Relaxed surfaces of Ti2Si (I4/mcm)

Miller indices refer to the conventional cell with roughly a = 6.2 Å, c = 5.0 Å. A slab's termination, or an adsorbate's site, needn't be the most stable one. Unless it was free, the lattice is the bulk crystal's, which may come from another functional.

A (101) slab (4 Si and 8 Ti atoms), relaxed in RPBE:
12
Lattice="5.0417 0 0 1.2272 4.8901 0 0 0 21.2648" pbc="T T F"
Ti 1.591 4.053 7.507
Si 1.814 1.431 7.597
Ti 4.31 2.165 8.22
Ti 4.388 4.657 9.262
Si 0.641 0.512 9.67
Ti 1.971 2.781 9.976
Ti 4.298 2.109 11.288
Si 5.627 4.378 11.595
Ti 1.881 0.233 12.003
Ti 1.959 2.725 13.045
Si 4.455 3.459 13.668
Ti 4.678 0.837 13.757

A (101) slab with S added as an adsorbate (1 S, 4 Si and 8 Ti atoms), relaxed in RPBE with the first 6 atoms held:
13
Lattice="5.0417 0 0 1.2272 4.8901 0 0 0 21.2648" pbc="T T F"
Si 1.814 1.431 6.347
Ti 1.591 4.053 6.257
Ti 4.31 2.165 6.97
Ti 4.388 4.657 8.012
Si 0.641 0.512 8.42
Ti 1.971 2.781 8.726
Ti 4.309 2.123 9.993
Si 5.638 4.401 10.364
Ti 1.914 0.283 10.697
Ti 1.884 2.809 12.002
Si 4.426 3.381 12.297
Ti 4.388 0.84 12.626
S 1.747 0.74 13.228
